Relaxed crystal structures

Sr2Ni2GeN (Immm), relaxed in r2SCAN:
{"group": "Immm", "cell": {"a": 4.008, "b": 6.126, "c": 9.345}, "sites": [["Sr", "4i", 0, 0, 0.3158], ["Ni", "4g", 0, 0.2062, 0], ["Ge", "2b", 0, 0.5, 0.5], ["N", "2d", 0.5, 0, 0.5]]}

Ti2Ni2GeSi (Pmc21), relaxed in r2SCAN:
{"group": "Pmc2_1", "cell": {"a": 3.68, "b": 7.036, "c": 6.179}, "sites": [["Ti", "2a", 0, 0.4329, 0.023], ["Ni", "2a", 0, 0.8178, 0.133], ["Si", "2a", 0, 0.8709, 0.7614], ["Ti", "2b", 0.5, 0.0657, 0.9761], ["Ni", "2b", 0.5, 0.6975, 0.8549], ["Ge", "2b", 0.5, 0.6281, 0.2364]]}

LiNiAlGe (F-43m), relaxed in r2SCAN:
{"group": "F-43m", "cell": {"a": 5.855}, "sites": [["Ge", "4a", 0, 0, 0], ["Al", "4b", 0.5, 0.5, 0.5], ["Ni", "4c", 0.25, 0.25, 0.25], ["Li", "4d", 0.75, 0.75, 0.75]]}

Sr2Ni2GeN (Immm), relaxed in PBEsol:
{"group": "Immm", "cell": {"a": 3.98, "b": 6.086, "c": 9.262}, "sites": [["Sr", "4i", 0, 0, 0.3147], ["Ni", "4g", 0, 0.2066, 0], ["Ge", "2b", 0, 0.5, 0.5], ["N", "2d", 0.5, 0, 0.5]]}

Sc2Ni2GeTe (P-4m2), relaxed in r2SCAN:
{"group": "P-4m2", "cell": {"a": 4.218, "c": 5.941}, "sites": [["Ge", "1a", 0, 0, 0], ["Te", "1c", 0.5, 0.5, 0.5], ["Ni", "2g", 0, 0.5, 0.2459], ["Sc", "1d", 0, 0, 0.5], ["Sc", "1b", 0.5, 0.5, 0]]}

Sc2Ni2GeTe (R3m), relaxed in r2SCAN:
{"group": "R3m", "cell": {"a": 4.204, "c": 20.786}, "sites": [["Ge", "3a", 0, 0, 0], ["Ni", "3a", 0, 0, 0.1232], ["Sc", "3a", 0, 0, 0.2588], ["Te", "3a", 0, 0, 0.5013], ["Ni", "3a", 0, 0, 0.6274], ["Sc", "3a", 0, 0, 0.7426]]}

Sc2Ni2GeTe (R-3m), relaxed in r2SCAN:
{"group": "R-3m", "cell": {"a": 4.096, "c": 22.105}, "sites": [["Ge", "3a", 0, 0, 0], ["Te", "3b", 0, 0, 0.5], ["Ni", "6c", 0, 0, 0.3623], ["Sc", "6c", 0, 0, 0.2476]]}

MnCoNiGe (F-43m), relaxed in PBEsol:
{"group": "F-43m", "cell": {"a": 5.691}, "sites": [["Ge", "4a", 0, 0, 0], ["Mn", "4b", 0.5, 0.5, 0.5], ["Ni", "4c", 0.25, 0.25, 0.25], ["Co", "4d", 0.75, 0.75, 0.75]]}

MnNiGe (F-43m), relaxed in PBEsol:
{"group": "F-43m", "cell": {"a": 5.485}, "sites": [["Ge", "4a", 0, 0, 0], ["Mn", "4b", 0.5, 0.5, 0.5], ["Ni", "4c", 0.25, 0.25, 0.25]]}

ScVNi2Ge2 (P-4m2), relaxed in r2SCAN:
{"group": "P-4m2", "cell": {"a": 4.007, "c": 5.643}, "sites": [["Ge", "1a", 0, 0, 0], ["Ge", "1c", 0.5, 0.5, 0.5], ["Ni", "2g", 0, 0.5, 0.2281], ["Sc", "1d", 0, 0, 0.5], ["V", "1b", 0.5, 0.5, 0]]}

Mg2NiGe (P63/mmc), relaxed in r2SCAN:
{"group": "P6_3/mmc", "cell": {"a": 4.176, "c": 8.941}, "sites": [["Ge", "2c", "1/3", "2/3", 0.25], ["Ni", "2b", 0, 0, 0.25], ["Mg", "4f", "1/3", "2/3", 0.5945]]}

Ti2Ni2GeSi (P-4m2), relaxed in r2SCAN:
{"group": "P-4m2", "cell": {"a": 3.945, "c": 5.581}, "sites": [["Si", "1a", 0, 0, 0], ["Ge", "1c", 0.5, 0.5, 0.5], ["Ni", "2g", 0, 0.5, 0.2435], ["Ti", "1d", 0, 0, 0.5], ["Ti", "1b", 0.5, 0.5, 0]]}

Ti2Ni2GeSi (P21/m), relaxed in r2SCAN:
{"group": "P2_1/m", "cell": {"a": 6.18, "b": 3.678, "c": 7.039, "beta": 89.48}, "sites": [["Ti", "2e", 0.0262, 0.25, 0.6873], ["Ti", "2e", 0.5203, 0.25, 0.8196], ["Ni", "2e", 0.1363, 0.25, 0.0542], ["Ni", "2e", 0.6425, 0.25, 0.4325], ["Si", "2e", 0.7648, 0.25, 0.1185], ["Ge", "2e", 0.2604, 0.25, 0.3766]]}
